Relaxed structures: SnSe on In2Se3-tet

In the stack, the two sheets are strained by up to about 3% to share a cell.

The stack (In36Se82Sn28), relaxed in r2SCAN+rVV10:
146
Lattice="14.0307 0 0 3.5583 18.3779 0 0 0 27.0259" pbc="T T F"
Se 0.004 0.001 7.017
Se 7.019 0.002 7.021
Se 3.518 2.042 7.017
Se 10.53 2.043 7.02
Se 7.031 4.087 7.021
Se 14.043 4.088 7.019
Se 3.528 6.131 7.023
Se 10.541 6.129 7.027
Se 7.04 8.171 7.02
Se 14.052 8.17 7.02
Se 3.535 10.213 7.018
Se 10.55 10.212 7.02
Se 7.051 12.254 7.026
Se 14.065 12.253 7.025
Se 3.548 14.293 7.018
Se 10.562 14.295 7.022
Se 7.062 16.336 7.022
Se 14.073 16.337 7.023
In 4.676 0 8.319
In 11.691 0.001 8.316
In 1.173 2.042 8.315
In 8.187 2.041 8.323
In 4.688 4.083 8.318
In 11.701 4.084 8.322
In 8.196 6.13 8.325
In 15.212 6.129 8.32
In 4.697 8.174 8.318
In 11.709 8.172 8.323
In 8.209 10.208 8.327
In 15.222 10.207 8.326
In 4.704 12.25 8.318
In 11.719 12.251 8.319
In 8.219 14.294 8.324
In 15.235 14.294 8.322
In 4.719 16.333 8.32
In 11.731 16.334 8.323
Se 2.34 0.001 9.99
Se 9.353 -0.001 9.997
Se 5.851 2.045 9.997
Se 12.865 2.045 9.988
Se 2.353 4.088 9.977
Se 9.366 4.085 9.992
Se 5.865 6.131 9.995
Se 12.878 6.128 10
Se 2.356 8.174 9.99
Se 9.37 8.17 9.998
Se 5.869 10.214 9.989
Se 12.882 10.207 9.992
Se 9.385 12.25 10
Se 16.399 12.248 9.998
Se 5.879 14.294 9.997
Se 12.894 14.292 9.995
Se 9.395 16.334 9.994
Se 16.412 16.333 9.978
In 2.354 -0.001 12.503
In 9.353 0.004 12.511
In 5.857 2.052 12.512
In 12.866 2.052 12.502
In 2.365 4.093 12.488
In 9.368 4.092 12.506
In 5.887 6.138 12.511
In 12.882 6.143 12.516
In 2.361 8.189 12.505
In 9.388 8.172 12.514
In 5.887 10.217 12.504
In 12.892 10.202 12.508
In 9.401 12.247 12.516
In 2.376 12.251 12.514
In 5.886 14.299 12.512
In 12.904 14.28 12.511
In 9.402 16.333 12.508
In 16.418 16.316 12.491
Se 10.526 2.046 13.735
Se 3.505 2.052 13.728
Se 7.03 4.089 13.745
Se 14.055 4.088 13.716
Se 3.528 6.141 13.708
Se 10.537 6.126 13.743
Se 7.039 8.182 13.745
Se 3.544 10.212 13.741
Se 14.056 12.237 13.737
Se 7.048 12.254 13.733
Se 3.536 14.288 13.743
Se 10.558 14.29 13.742
Se 7.058 16.333 13.742
Se 14.078 16.324 13.719
Se 10.565 18.376 13.735
Se 17.581 18.369 13.7
Se 14.053 8.173 13.753
Se 10.553 10.204 13.751
Sn 4.748 1.504 17.128
Sn 8.996 2.826 17.087
Sn 13.23 4.142 17.142
Sn 7.759 6.751 17.092
Sn 12.024 8.085 17.064
Sn 2.244 9.395 17.082
Sn 6.503 10.701 17.082
Sn 10.774 12.03 17.081
Sn 15.046 13.355 17.109
Sn 5.291 14.655 17.1
Sn 9.533 15.969 17.082
Sn 13.779 17.294 17.142
Sn 0.452 0.211 17.192
Sn 3.466 5.437 17.162
Se 1.659 2.759 17.309
Se 5.918 4.058 17.347
Se 14.456 6.682 17.319
Se 4.68 7.992 17.299
Se 8.938 9.306 17.309
Se 13.206 10.63 17.308
Se 3.443 11.944 17.313
Se 7.714 13.252 17.341
Se 11.975 14.575 17.325
Se 16.231 15.904 17.31
Se 7.184 0.124 17.398
Se 11.446 1.446 17.351
Se 10.191 5.363 17.367
Se 6.465 17.205 17.358
Se 11.693 7.999 19.745
Se 4.405 1.444 19.805
Se 8.675 2.751 19.769
Se 12.946 4.067 19.836
Se 7.427 6.689 19.773
Se 1.929 9.318 19.768
Se 6.189 10.631 19.765
Se 10.455 11.935 19.764
Se 14.718 13.248 19.79
Se 4.947 14.566 19.774
Se 9.216 15.877 19.759
Se 13.485 17.19 19.831
Se 0.151 0.131 19.882
Se 3.171 5.384 19.852
Sn 11.742 1.529 20.047
Sn 1.971 2.837 20.01
Sn 6.245 4.146 20.033
Sn 14.763 6.774 20.016
Sn 4.998 8.083 19.996
Sn 9.267 9.396 20.002
Sn 13.526 10.71 20.005
Sn 3.758 12.023 20.008
Sn 8.026 13.337 20.027
Sn 12.289 14.652 20.021
Sn 16.543 15.966 20.009
Sn 6.784 17.279 20.042
Sn 7.493 0.213 20.074
Sn 10.51 5.459 20.05
